Relaxed structures: I4/mmm In(101) on P6222 NbSi2(0001)

9 cells of In(101) on 4 of NbSi2(0001), with [1-1-1] along [11-20]; the film is strained by −3.5% and −4.2% in the plane and +6.0% along its normal. The learned potential PET-MAD placed the film on the substrate, for up to three pairs of terminations. DFT then relaxed up to 6 Å on each side of the interface, with the rest of the substrate held and the rest of the film rigid, and the same atoms of each slab alone.

The interface (In45Nb24Si48), relaxed in r2SCAN+rVV10:
117
Lattice="9.5691 0 0 -4.7846 8.2871 0 0 0 38.4" pbc="T T F"
Si -0.061 1.371 6.749
Si 4.723 1.371 6.749
Si 2.446 2.779 6.747
Si 7.231 2.779 6.747
Si -2.454 5.514 6.749
Si 2.331 5.514 6.749
Si 0.054 6.922 6.747
Si 4.839 6.922 6.747
Nb 2.393 0.003 6.809
Nb 7.178 0.003 6.809
Nb 0.001 4.147 6.809
Nb 4.786 4.147 6.809
Si 3.638 0.658 8.93
Si 8.423 0.658 8.93
Nb 1.192 2.074 8.945
Nb 5.977 2.074 8.945
Si -1.254 3.492 8.926
Si 3.531 3.492 8.926
Si 1.246 4.801 8.93
Si 6.031 4.801 8.93
Nb -1.2 6.218 8.945
Nb 3.585 6.218 8.945
Si -3.646 7.636 8.926
Si 1.138 7.636 8.926
Si 1.147 0.657 11.113
Si 5.932 0.657 11.113
Nb -1.196 2.074 11.112
Nb 3.589 2.074 11.112
Si 1.248 3.491 11.116
Si 6.032 3.491 11.116
Si -1.245 4.801 11.113
Si 3.54 4.801 11.113
Nb -3.588 6.218 11.112
Nb 1.196 6.218 11.112
Si -1.144 7.635 11.116
Si 3.64 7.635 11.116
Nb 2.391 0 13.317
Nb 7.177 0.002 13.312
Si 0.002 1.317 13.317
Si 4.777 1.308 13.302
Si 2.386 2.826 13.316
Si 7.181 2.837 13.302
Nb 0.003 4.145 13.313
Nb 4.781 4.145 13.308
Si -2.392 5.459 13.307
Si 2.388 5.453 13.312
Si 0 6.971 13.306
Si 4.792 6.983 13.315
Si 3.657 0.671 15.508
Si 8.433 0.675 15.506
Nb 1.196 2.063 15.515
Nb 5.985 2.064 15.464
Si -1.266 3.478 15.499
Si 3.53 3.466 15.496
Si 1.26 4.802 15.53
Si 6.037 4.826 15.494
Nb -1.208 6.222 15.495
Nb 3.594 6.222 15.484
Si -3.647 7.629 15.54
Si 1.133 7.589 15.493
Si 6.01 0.591 17.63
Si 5.936 3.497 17.63
Si 3.523 4.795 17.634
Nb 3.631 2.09 17.657
Nb 8.325 2.092 17.651
Si 1.163 3.444 17.74
Si -1.052 4.793 17.655
Nb 1.204 6.207 17.696
Nb 5.976 6.184 17.677
Si -1.272 7.684 17.696
Si 3.63 7.674 17.698
Si 1.213 0.647 17.847
In 5.904 1.669 20.035
In -2.083 4.231 20.038
In 4.471 4.341 20.062
In -0.511 6.87 20.145
In 2.679 7.193 20.19
In 2.778 1.48 20.339
In -0.314 1.598 20.332
In 1.339 4.376 20.271
In -3.682 7.121 20.422
In 5.921 1.559 23.053
In -2.047 4.324 23.136
In 4.331 4.325 23.14
In -0.436 7.097 23.139
In 2.756 7.082 23.186
In -0.481 1.575 23.278
In 2.747 1.582 23.279
In 1.131 4.346 23.278
In -3.616 7.069 23.339
In 1.607 0.553 26.035
In 4.797 0.553 26.035
In 7.987 0.553 26.035
In 0.013 3.316 26.035
In 3.202 3.316 26.035
In 6.392 3.316 26.035
In -1.582 6.078 26.035
In 1.607 6.078 26.035
In 4.797 6.078 26.035
In 1.631 2.401 28.848
In 4.821 2.401 28.848
In 8.01 2.401 28.848
In 0.036 5.164 28.848
In 3.226 5.164 28.848
In 6.416 5.164 28.848
In -1.559 7.926 28.848
In 1.631 7.926 28.848
In 4.821 7.926 28.848
In 0.057 1.496 31.664
In 3.247 1.496 31.664
In 6.436 1.496 31.664
In -1.538 4.258 31.664
In 1.652 4.258 31.664
In 4.841 4.258 31.664
In -3.133 7.02 31.664
In 0.057 7.02 31.664
In 3.247 7.02 31.664

The strained slab of I4/mmm In(101) alone (In45), relaxed in r2SCAN+rVV10:
45
Lattice="9.5691 0 0 -4.7846 8.2871 0 0 0 25.6" pbc="T T F"
In 1.088 2.674 7.053
In 4.278 2.674 7.053
In 7.468 2.674 7.053
In -0.506 5.437 7.053
In 2.683 5.437 7.053
In 5.873 5.437 7.053
In -2.101 8.199 7.053
In 1.088 8.199 7.053
In 4.278 8.199 7.053
In -0.398 1.697 9.93
In 2.792 1.697 9.93
In 5.981 1.697 9.93
In -1.993 4.459 9.93
In 1.197 4.459 9.93
In 4.386 4.459 9.93
In -3.588 7.222 9.93
In -0.398 7.222 9.93
In 2.792 7.222 9.93
In 1.261 0.762 12.799
In 4.451 0.762 12.799
In 7.64 0.762 12.799
In -0.334 3.524 12.799
In 2.856 3.524 12.799
In 6.045 3.524 12.799
In -1.929 6.286 12.799
In 1.261 6.286 12.799
In 4.45 6.286 12.799
In 1.284 2.61 15.611
In 4.474 2.61 15.611
In 7.664 2.61 15.611
In -0.31 5.372 15.611
In 2.879 5.372 15.611
In 6.069 5.372 15.611
In -1.905 8.135 15.611
In 1.284 8.135 15.611
In 4.474 8.135 15.611
In -0.29 1.704 18.428
In 2.9 1.704 18.428
In 6.09 1.704 18.428
In -1.885 4.467 18.428
In 1.305 4.467 18.428
In 4.495 4.467 18.428
In -3.479 7.229 18.428
In -0.29 7.229 18.428
In 2.9 7.229 18.428
